Relaxed structures from a DFT study of the etch step (*Si)2Si(OH)2 + H2O(g) → (*Si)Si(OH)3 + *SiH (H2O breaking the Si-Si back bond; once the site has reacted with 1 H2O) on Si(111), with one H on each top Si atom

They can include metastable forms, forms that only their symmetry keeps from distorting, and reference structures, such as a clean host or a free molecule. Many lattices were held, and may come from another functional. Learned potentials proposed many of the starting structures, and made any amorphous part.

A slab (22 H, 3 O and 54 Si atoms), relaxed in r2SCAN+rVV10 with the first 27 atoms held:
79
Lattice="11.531 0 0 -5.7655 9.9861 0 0 0 27.5" pbc="T T F"
H 1.922 1.11 6
H 5.765 1.11 6
H 9.609 1.11 6
H 0 4.438 6
H 3.844 4.438 6
H 7.687 4.438 6
H -1.922 7.767 6
H 1.922 7.767 6
H 5.766 7.767 6
Si 1.922 1.11 7.496
Si 5.765 1.11 7.496
Si 9.609 1.11 7.496
Si 0 4.438 7.496
Si 3.844 4.438 7.496
Si 7.687 4.438 7.496
Si -1.922 7.767 7.496
Si 1.922 7.767 7.496
Si 5.766 7.767 7.496
Si 0 0 8.28
Si 3.844 0 8.28
Si 7.687 0 8.28
Si -1.922 3.329 8.28
Si 1.922 3.329 8.28
Si 5.766 3.329 8.28
Si -3.844 6.657 8.28
Si 0 6.657 8.28
Si 3.844 6.657 8.28
Si 3.849 0.031 10.642
Si 11.518 0.005 10.627
Si 1.915 3.326 10.647
Si 5.759 3.325 10.627
Si 9.605 3.32 10.628
Si 0.035 6.643 10.647
Si -3.793 6.69 10.58
Si 3.833 6.655 10.63
Si 1.912 9.981 10.628
Si 5.818 5.581 11.269
Si -0.01 2.216 11.44
Si 7.678 2.214 11.412
Si -1.914 5.546 11.381
Si -3.844 8.89 11.383
Si -0.008 8.87 11.418
Si 3.834 8.873 11.415
Si 3.834 2.25 11.486
Si 1.95 5.519 11.508
Si 5.848 5.609 13.567
Si -1.974 5.54 13.714
Si -3.886 8.837 13.717
Si -0.036 2.208 13.798
Si 7.644 2.189 13.762
H 4.57 4.871 13.797
Si -0.031 8.853 13.768
Si 3.795 8.86 13.766
Si 3.778 2.187 13.864
Si 1.866 5.512 13.899
Si 1.859 1.02 14.537
Si 5.727 1.078 14.544
Si 9.57 1.091 14.533
Si 7.647 4.422 14.466
Si -1.968 7.745 14.501
Si 5.727 7.747 14.483
Si -0.117 4.435 14.558
Si 1.883 7.756 14.568
Si 3.245 4.078 15.204
H 5.278 4.875 15.943
H 1.843 0.876 16.022
H 5.791 1.056 16.042
H 9.556 1.084 16.028
H -0.285 4.481 16.036
H 7.588 4.499 15.962
H -1.984 7.739 15.997
H 5.769 7.66 15.975
H 1.893 7.832 16.061
O 2.128 3.536 16.283
O 4.419 4.591 16.273
H 2.516 3.057 17.049
H 4.386 3.217 17.786
H 4.276 1.697 17.978
O 3.827 2.526 18.174

A slab (22 H, 3 O and 54 Si atoms), relaxed in r2SCAN+rVV10 with the first 27 atoms held:
79
Lattice="11.531 0 0 -5.7655 9.9861 0 0 0 27.5" pbc="T T F"
H 1.922 1.11 6
H 5.765 1.11 6
H 9.609 1.11 6
H 0 4.438 6
H 3.844 4.438 6
H 7.687 4.438 6
H -1.922 7.767 6
H 1.922 7.767 6
H 5.766 7.767 6
Si 1.922 1.11 7.496
Si 5.765 1.11 7.496
Si 9.609 1.11 7.496
Si 0 4.438 7.496
Si 3.844 4.438 7.496
Si 7.687 4.438 7.496
Si -1.922 7.767 7.496
Si 1.922 7.767 7.496
Si 5.766 7.767 7.496
Si 0 0 8.28
Si 3.844 0 8.28
Si 7.687 0 8.28
Si -1.922 3.329 8.28
Si 1.922 3.329 8.28
Si 5.766 3.329 8.28
Si -3.844 6.657 8.28
Si 0 6.657 8.28
Si 3.844 6.657 8.28
Si 7.676 0.006 10.625
Si 11.516 0.014 10.627
Si 5.758 3.33 10.624
Si 9.605 3.328 10.629
Si -3.803 6.676 10.586
Si 3.844 6.655 10.644
Si -1.931 9.971 10.603
Si 1.921 3.335 10.655
Si 0.064 6.624 10.672
Si 5.816 5.579 11.318
Si -0.007 2.228 11.439
Si 3.836 2.189 11.389
Si 7.676 2.225 11.413
Si -1.907 5.553 11.39
Si -3.861 8.878 11.385
Si -0.013 8.869 11.38
Si 3.831 8.883 11.408
Si 1.993 5.512 11.598
Si 5.799 5.625 13.627
Si 3.754 2.098 13.723
Si -1.996 5.566 13.724
Si -3.911 8.865 13.722
Si -0.093 8.934 13.71
Si 7.635 2.239 13.764
Si -0.043 2.253 13.799
Si 3.786 8.91 13.756
H 4.5 4.981 13.876
H 3.625 3.511 14.131
Si 1.88 5.584 14.061
Si 1.837 1.053 14.528
Si 5.712 1.137 14.529
Si 9.559 1.138 14.53
Si 7.621 4.463 14.497
Si -1.983 7.781 14.49
Si 5.705 7.78 14.489
Si 1.81 7.886 14.507
Si -0.131 4.477 14.579
H 1.869 0.901 16.012
H 5.715 1.087 16.023
H 9.55 1.114 16.025
H 7.622 4.509 15.991
H 5.738 7.724 15.986
H -1.961 7.784 15.986
H 1.751 8.138 15.987
H -0.315 4.456 16.059
Si 2.97 4.835 16.087
O 4.555 4.452 16.308
O 2.165 3.459 16.47
H 5.098 5.173 16.641
H 2.141 6.765 16.942
H 2.623 2.862 17.07
O 2.701 6.019 17.186

A slab (22 H, 3 O and 54 Si atoms), relaxed in r2SCAN+rVV10 with the first 27 atoms held:
79
Lattice="11.531 0 0 -5.7655 9.9861 0 0 0 27.5" pbc="T T F"
H 1.922 1.11 6
H 5.765 1.11 6
H 9.609 1.11 6
H 0 4.438 6
H 3.844 4.438 6
H 7.687 4.438 6
H -1.922 7.767 6
H 1.922 7.767 6
H 5.766 7.767 6
Si 1.922 1.11 7.496
Si 5.765 1.11 7.496
Si 9.609 1.11 7.496
Si 0 4.438 7.496
Si 3.844 4.438 7.496
Si 7.687 4.438 7.496
Si -1.922 7.767 7.496
Si 1.922 7.767 7.496
Si 5.766 7.767 7.496
Si 0 0 8.28
Si 3.844 0 8.28
Si 7.687 0 8.28
Si -1.922 3.329 8.28
Si 1.922 3.329 8.28
Si 5.766 3.329 8.28
Si -3.844 6.657 8.28
Si 0 6.657 8.28
Si 3.844 6.657 8.28
Si 3.85 0.039 10.647
Si 1.917 3.326 10.643
Si 5.764 3.342 10.63
Si 9.596 3.32 10.625
Si 0.033 6.642 10.646
Si 3.849 6.648 10.63
Si -3.785 6.693 10.58
Si 1.91 9.979 10.629
Si 5.751 9.981 10.626
Si 5.839 5.593 11.301
Si -0.014 2.212 11.41
Si 7.671 2.211 11.414
Si -1.911 5.542 11.389
Si -3.841 8.891 11.387
Si -0.011 8.868 11.418
Si 3.83 8.865 11.415
Si 3.84 2.262 11.489
Si 1.951 5.521 11.491
H 4.517 4.818 13.645
Si 5.81 5.57 13.609
Si -2.014 5.519 13.725
Si -3.909 8.797 13.724
Si -0.057 2.192 13.757
Si 7.631 2.183 13.766
Si -0.045 8.845 13.768
Si 3.786 8.842 13.766
Si 3.779 2.187 13.873
Si 1.857 5.494 13.874
Si 1.845 1.005 14.481
Si 9.557 1.076 14.522
Si -0.126 4.421 14.515
Si 7.612 4.403 14.503
Si -1.975 7.728 14.506
Si 5.698 7.713 14.504
Si 5.722 1.066 14.56
Si 1.867 7.737 14.558
Si 3.327 4.137 15.166
H 1.793 0.956 15.983
H 9.574 1.085 16.018
H -0.206 4.41 16.008
H 7.607 4.467 15.994
O 4.535 4.911 15.971
H -1.989 7.723 16.001
H 5.757 7.684 15.995
H 5.781 1.045 16.054
H 1.878 7.802 16.053
H 1.828 2.874 16.374
O 2.444 3.605 16.498
H 4.474 4.862 16.953
H 3.182 4.115 18.172
O 3.942 4.551 18.598
H 3.578 5.317 19.051

A slab (22 H, 3 O and 54 Si atoms), relaxed in r2SCAN+rVV10 with the first 27 atoms held:
79
Lattice="11.531 0 0 -5.7655 9.9861 0 0 0 27.5" pbc="T T F"
H 1.922 1.11 6
H 5.765 1.11 6
H 9.609 1.11 6
H 0 4.438 6
H 3.844 4.438 6
H 7.687 4.438 6
H -1.922 7.767 6
H 1.922 7.767 6
H 5.766 7.767 6
Si 1.922 1.11 7.496
Si 5.765 1.11 7.496
Si 9.609 1.11 7.496
Si 0 4.438 7.496
Si 3.844 4.438 7.496
Si 7.687 4.438 7.496
Si -1.922 7.767 7.496
Si 1.922 7.767 7.496
Si 5.766 7.767 7.496
Si 0 0 8.28
Si 3.844 0 8.28
Si 7.687 0 8.28
Si -1.922 3.329 8.28
Si 1.922 3.329 8.28
Si 5.766 3.329 8.28
Si -3.844 6.657 8.28
Si 0 6.657 8.28
Si 3.844 6.657 8.28
Si 3.849 0.032 10.643
Si 11.518 0.004 10.627
Si 1.914 3.326 10.648
Si 5.759 3.326 10.627
Si 9.605 3.32 10.628
Si 0.035 6.643 10.648
Si -3.793 6.69 10.579
Si 3.833 6.655 10.63
Si 1.912 9.981 10.628
Si 5.819 5.582 11.268
Si -0.01 2.215 11.44
Si 7.677 2.213 11.412
Si -1.914 5.545 11.382
Si -3.844 8.89 11.383
Si -0.009 8.87 11.418
Si 3.834 8.873 11.415
Si 3.834 2.251 11.487
Si 1.949 5.518 11.508
Si 5.848 5.609 13.565
Si -1.977 5.54 13.714
Si -3.886 8.837 13.716
Si -0.036 2.207 13.799
Si 7.643 2.188 13.762
H 4.568 4.872 13.791
Si -0.032 8.853 13.769
Si 3.795 8.859 13.766
Si 3.778 2.188 13.866
Si 1.863 5.512 13.898
Si 1.859 1.019 14.538
Si 5.726 1.078 14.546
Si 9.569 1.09 14.533
Si 7.644 4.421 14.467
Si -1.969 7.745 14.502
Si 5.727 7.746 14.481
Si -0.119 4.435 14.557
Si 1.882 7.756 14.568
Si 3.242 4.08 15.202
H 5.264 4.91 15.939
H 1.845 0.874 16.023
H 5.791 1.054 16.044
H 9.555 1.084 16.028
H -0.285 4.482 16.035
H 7.585 4.498 15.963
H -1.986 7.738 15.997
H 5.77 7.66 15.973
H 1.893 7.831 16.061
O 2.131 3.532 16.284
O 4.413 4.604 16.269
H 2.521 3.066 17.055
H 4.389 3.272 17.798
H 4.313 1.756 18.037
O 3.841 2.579 18.201

A slab (22 H, 3 O and 54 Si atoms), relaxed in r2SCAN+rVV10 with the first 27 atoms held:
79
Lattice="11.531 0 0 -5.7655 9.9861 0 0 0 27.5" pbc="T T F"
H 1.922 1.11 6
H 5.765 1.11 6
H 9.609 1.11 6
H 0 4.438 6
H 3.844 4.438 6
H 7.687 4.438 6
H -1.922 7.767 6
H 1.922 7.767 6
H 5.766 7.767 6
Si 1.922 1.11 7.496
Si 5.765 1.11 7.496
Si 9.609 1.11 7.496
Si 0 4.438 7.496
Si 3.844 4.438 7.496
Si 7.687 4.438 7.496
Si -1.922 7.767 7.496
Si 1.922 7.767 7.496
Si 5.766 7.767 7.496
Si 0 0 8.28
Si 3.844 0 8.28
Si 7.687 0 8.28
Si -1.922 3.329 8.28
Si 1.922 3.329 8.28
Si 5.766 3.329 8.28
Si -3.844 6.657 8.28
Si 0 6.657 8.28
Si 3.844 6.657 8.28
Si 1.924 3.323 10.649
Si 5.754 3.326 10.631
Si 9.601 3.321 10.623
Si 0.038 6.643 10.65
Si -3.79 6.696 10.578
Si 3.838 6.654 10.628
Si 1.91 9.978 10.627
Si 5.752 9.981 10.624
Si 3.849 0.041 10.651
Si 5.826 5.584 11.267
Si -0.01 2.212 11.407
Si 7.676 2.212 11.401
Si -1.914 5.547 11.38
Si -3.842 8.893 11.391
Si -0.012 8.87 11.42
Si 3.831 8.87 11.417
Si 3.835 2.256 11.526
Si 1.956 5.517 11.505
Si 5.828 5.602 13.563
Si 7.634 2.179 13.744
H 4.551 4.853 13.749
Si -2.01 5.559 13.716
Si -3.901 8.829 13.726
Si -0.043 2.187 13.751
Si -0.036 8.856 13.768
Si 3.788 8.85 13.769
Si 3.776 2.179 13.929
Si 1.884 5.503 13.898
Si 1.838 1.012 14.544
Si 9.563 1.089 14.517
Si -0.131 4.43 14.461
Si 7.626 4.407 14.456
Si 5.714 7.733 14.494
Si -1.973 7.759 14.517
Si 5.74 1.07 14.576
Si 1.87 7.75 14.568
Si 3.261 4.089 15.261
H 5.355 4.694 15.949
H 1.732 0.906 16.025
H 9.569 1.105 16.012
H -0.245 4.419 15.963
H 7.562 4.471 15.953
H -1.986 7.734 16.01
H 5.761 7.652 15.984
H 5.878 1.034 16.057
H 1.88 7.824 16.06
O 4.442 4.671 16.25
H 1.298 3.697 16.392
O 2.252 3.591 16.486
H 3.144 2.225 17.458
O 3.764 1.504 17.65
H 4.425 1.907 18.221

A slab (22 H, 3 O and 54 Si atoms), relaxed in r2SCAN+rVV10 with the first 27 atoms held:
79
Lattice="11.531 0 0 -5.7655 9.9861 0 0 0 27.5" pbc="T T F"
H 1.922 1.11 6
H 5.765 1.11 6
H 9.609 1.11 6
H 0 4.438 6
H 3.844 4.438 6
H 7.687 4.438 6
H -1.922 7.767 6
H 1.922 7.767 6
H 5.766 7.767 6
Si 1.922 1.11 7.496
Si 5.765 1.11 7.496
Si 9.609 1.11 7.496
Si 0 4.438 7.496
Si 3.844 4.438 7.496
Si 7.687 4.438 7.496
Si -1.922 7.767 7.496
Si 1.922 7.767 7.496
Si 5.766 7.767 7.496
Si 0 0 8.28
Si 3.844 0 8.28
Si 7.687 0 8.28
Si -1.922 3.329 8.28
Si 1.922 3.329 8.28
Si 5.766 3.329 8.28
Si -3.844 6.657 8.28
Si 0 6.657 8.28
Si 3.844 6.657 8.28
Si 3.847 0.034 10.643
Si 11.516 0.002 10.626
Si 1.914 3.325 10.646
Si 5.761 3.339 10.63
Si 9.602 3.321 10.626
Si 0.033 6.642 10.645
Si -3.791 6.691 10.579
Si 3.844 6.65 10.631
Si 1.911 9.981 10.628
Si 5.831 5.59 11.3
Si -0.013 2.215 11.431
Si 7.674 2.215 11.409
Si -1.913 5.545 11.385
Si -3.845 8.889 11.383
Si -0.011 8.869 11.412
Si 3.831 8.869 11.413
Si 3.837 2.254 11.483
Si 1.949 5.521 11.496
Si 5.819 5.582 13.608
H 4.527 4.838 13.693
Si -1.999 5.525 13.718
Si -3.907 8.821 13.717
Si -0.045 2.206 13.787
Si 7.645 2.196 13.76
Si -0.044 8.844 13.762
Si 3.791 8.853 13.763
Si 3.767 2.184 13.864
Si 1.846 5.51 13.88
Si 1.844 1.011 14.522
Si 5.727 1.075 14.523
Si 9.564 1.085 14.527
Si -0.127 4.431 14.547
Si 7.624 4.417 14.496
Si -1.982 7.735 14.495
Si 5.707 7.727 14.496
Si 1.873 7.753 14.557
Si 3.279 4.118 15.154
H 1.813 0.894 16.012
H 5.813 1.035 16.026
H 9.558 1.084 16.023
H -0.253 4.461 16.031
H 7.621 4.475 15.987
O 4.562 4.755 16.016
H -1.992 7.735 15.993
H 5.756 7.69 15.988
H 1.88 7.823 16.052
O 2.25 3.603 16.345
H 2.663 2.966 16.963
H 4.365 4.808 16.957
H 4.562 1.668 17.253
O 3.865 1.934 17.871
H 3.485 1.104 18.177

A slab (22 H, 3 O and 54 Si atoms), relaxed in r2SCAN+rVV10 with the first 27 atoms held:
79
Lattice="11.531 0 0 -5.7655 9.9861 0 0 0 27.5" pbc="T T F"
H 1.922 1.11 6
H 5.765 1.11 6
H 9.609 1.11 6
H 0 4.438 6
H 3.844 4.438 6
H 7.687 4.438 6
H -1.922 7.767 6
H 1.922 7.767 6
H 5.766 7.767 6
Si 1.922 1.11 7.496
Si 5.765 1.11 7.496
Si 9.609 1.11 7.496
Si 0 4.438 7.496
Si 3.844 4.438 7.496
Si 7.687 4.438 7.496
Si -1.922 7.767 7.496
Si 1.922 7.767 7.496
Si 5.766 7.767 7.496
Si 0 0 8.28
Si 3.844 0 8.28
Si 7.687 0 8.28
Si -1.922 3.329 8.28
Si 1.922 3.329 8.28
Si 5.766 3.329 8.28
Si -3.844 6.657 8.28
Si 0 6.657 8.28
Si 3.844 6.657 8.28
Si 7.684 0.007 10.627
Si 11.519 0.007 10.619
Si 1.931 3.326 10.643
Si 5.755 3.33 10.626
Si 9.602 3.337 10.624
Si -3.84 6.661 10.608
Si -1.917 9.94 10.586
Si 0.061 6.624 10.674
Si 3.844 6.653 10.652
Si 3.842 2.153 11.335
Si -0.007 2.226 11.4
Si 7.678 2.23 11.409
Si -1.917 5.563 11.387
Si 5.781 5.559 11.409
Si -3.852 8.88 11.373
Si 0.004 8.867 11.399
Si 3.837 8.881 11.415
Si 1.991 5.506 11.586
Si 3.768 2.177 13.649
Si -0.048 2.248 13.743
Si -2 5.608 13.721
Si -3.874 8.935 13.704
Si -0.066 8.974 13.738
Si 7.649 2.268 13.759
H 3.634 3.628 13.847
Si 5.823 5.673 13.752
Si 3.803 8.907 13.763
Si 1.851 5.601 14.041
H 4.578 5.03 14.21
Si 1.874 1.137 14.495
Si 9.564 1.143 14.512
Si 5.702 1.203 14.509
Si -0.146 4.465 14.507
Si 7.659 4.482 14.532
Si -1.967 7.826 14.493
Si 1.826 7.897 14.547
Si 5.768 7.867 14.522
H 1.901 1.089 15.986
H 9.583 1.141 16.009
H 5.686 1.178 16.004
H -0.348 4.342 15.992
H 7.702 4.484 16.026
H -1.973 7.814 15.989
H 1.837 8.049 16.036
H 5.885 7.959 16.004
Si 2.918 5.108 16.12
O 3.492 3.581 16.275
O 4.127 6.123 16.568
H 3.838 6.924 17.015
H 3.863 3.369 17.138
H 0.881 5.052 17.081
O 1.753 5.434 17.234

A slab (22 H, 3 O and 54 Si atoms), relaxed in r2SCAN+rVV10 with the first 27 atoms held:
79
Lattice="11.531 0 0 -5.7655 9.9861 0 0 0 27.5" pbc="T T F"
H 1.922 1.11 6
H 5.765 1.11 6
H 9.609 1.11 6
H 0 4.438 6
H 3.844 4.438 6
H 7.687 4.438 6
H -1.922 7.767 6
H 1.922 7.767 6
H 5.766 7.767 6
Si 1.922 1.11 7.496
Si 5.765 1.11 7.496
Si 9.609 1.11 7.496
Si 0 4.438 7.496
Si 3.844 4.438 7.496
Si 7.687 4.438 7.496
Si -1.922 7.767 7.496
Si 1.922 7.767 7.496
Si 5.766 7.767 7.496
Si 0 0 8.28
Si 3.844 0 8.28
Si 7.687 0 8.28
Si -1.922 3.329 8.28
Si 1.922 3.329 8.28
Si 5.766 3.329 8.28
Si -3.844 6.657 8.28
Si 0 6.657 8.28
Si 3.844 6.657 8.28
Si 7.685 0.006 10.627
Si 11.518 0.005 10.62
Si 1.928 3.331 10.641
Si 5.761 3.334 10.625
Si 9.599 3.337 10.623
Si -3.84 6.663 10.609
Si -1.916 9.942 10.587
Si 0.061 6.623 10.673
Si 3.843 6.651 10.653
Si 3.844 2.161 11.322
Si -0.009 2.227 11.394
Si 7.678 2.227 11.412
Si -1.918 5.563 11.387
Si 5.782 5.562 11.413
Si -3.851 8.884 11.376
Si 0.005 8.865 11.396
Si 3.837 8.879 11.419
Si 1.989 5.507 11.591
Si 3.786 2.164 13.631
Si -0.058 2.251 13.735
Si -2.006 5.602 13.72
Si -3.873 8.919 13.712
Si -0.058 8.96 13.733
Si 7.647 2.262 13.762
Si 5.821 5.668 13.758
Si 3.803 8.901 13.769
H 3.646 3.607 13.888
Si 1.859 5.589 14.048
H 4.57 5.026 14.208
Si 1.872 1.136 14.458
Si 9.562 1.137 14.514
Si 5.707 1.183 14.511
Si -0.147 4.468 14.502
Si 7.655 4.475 14.538
Si -1.96 7.818 14.495
Si 5.764 7.861 14.534
Si 1.829 7.884 14.553
H 1.922 1.139 15.961
H 9.589 1.143 16.01
H 5.675 1.161 16.003
H -0.347 4.338 15.988
H 7.704 4.481 16.031
H -1.965 7.806 15.99
H 1.824 8.048 16.039
H 5.895 7.962 16.014
Si 2.927 5.084 16.145
H 3.01 2.845 16.402
O 3.588 3.616 16.424
O 4.127 6.137 16.501
H 0.849 5.143 17.038
H 3.886 6.808 17.146
O 1.747 5.432 17.232

A slab (22 H, 3 O and 54 Si atoms), relaxed in r2SCAN+rVV10 with the first 27 atoms held:
79
Lattice="11.531 0 0 -5.7655 9.9861 0 0 0 27.5" pbc="T T F"
H 1.922 1.11 6
H 5.765 1.11 6
H 9.609 1.11 6
H 0 4.438 6
H 3.844 4.438 6
H 7.687 4.438 6
H -1.922 7.767 6
H 1.922 7.767 6
H 5.766 7.767 6
Si 1.922 1.11 7.496
Si 5.765 1.11 7.496
Si 9.609 1.11 7.496
Si 0 4.438 7.496
Si 3.844 4.438 7.496
Si 7.687 4.438 7.496
Si -1.922 7.767 7.496
Si 1.922 7.767 7.496
Si 5.766 7.767 7.496
Si 0 0 8.28
Si 3.844 0 8.28
Si 7.687 0 8.28
Si -1.922 3.329 8.28
Si 1.922 3.329 8.28
Si 5.766 3.329 8.28
Si -3.844 6.657 8.28
Si 0 6.657 8.28
Si 3.844 6.657 8.28
Si 1.929 3.326 10.643
Si 9.607 3.315 10.619
Si -3.833 6.664 10.607
Si -0.029 6.679 10.589
Si 3.85 6.651 10.626
Si -5.761 9.977 10.623
Si 1.925 9.982 10.627
Si 3.846 0.068 10.673
Si 5.763 3.331 10.653
Si 1.882 5.568 11.326
Si 0 2.21 11.402
Si 7.688 2.211 11.42
Si -1.92 5.537 11.37
Si 5.792 5.556 11.408
Si -3.829 8.876 11.392
Si -0.006 8.88 11.396
Si 3.848 8.866 11.406
Si 3.847 2.294 11.592
Si 1.809 5.515 13.637
Si -0.004 2.164 13.745
Si -1.907 5.494 13.698
Si -3.839 8.787 13.728
Si 0.029 8.781 13.733
Si 7.685 2.169 13.769
Si 5.898 5.536 13.751
Si 3.86 8.824 13.754
Si 3.852 2.125 14.045
H 2.998 4.701 13.962
H 4.708 4.781 14.196
Si 1.867 0.976 14.521
Si 9.609 1.056 14.515
Si -0.028 4.384 14.492
Si 7.764 4.388 14.529
Si -1.905 7.696 14.494
Si 1.95 7.682 14.491
Si 5.779 7.723 14.53
Si 5.827 0.961 14.557
H 1.661 0.877 16.004
H 5.973 0.865 16.039
H 9.62 1.068 16.011
H -0.042 4.446 15.982
H 7.929 4.462 16.007
H 1.938 7.647 15.989
H -1.911 7.692 15.989
H 5.796 7.756 16.024
Si 3.956 3.267 16.145
H 2.913 5.278 16.127
O 5.483 3.787 16.441
O 2.846 4.405 16.525
O 3.74 2.063 17.234
H 2.875 1.646 17.274
H 5.865 3.463 17.263
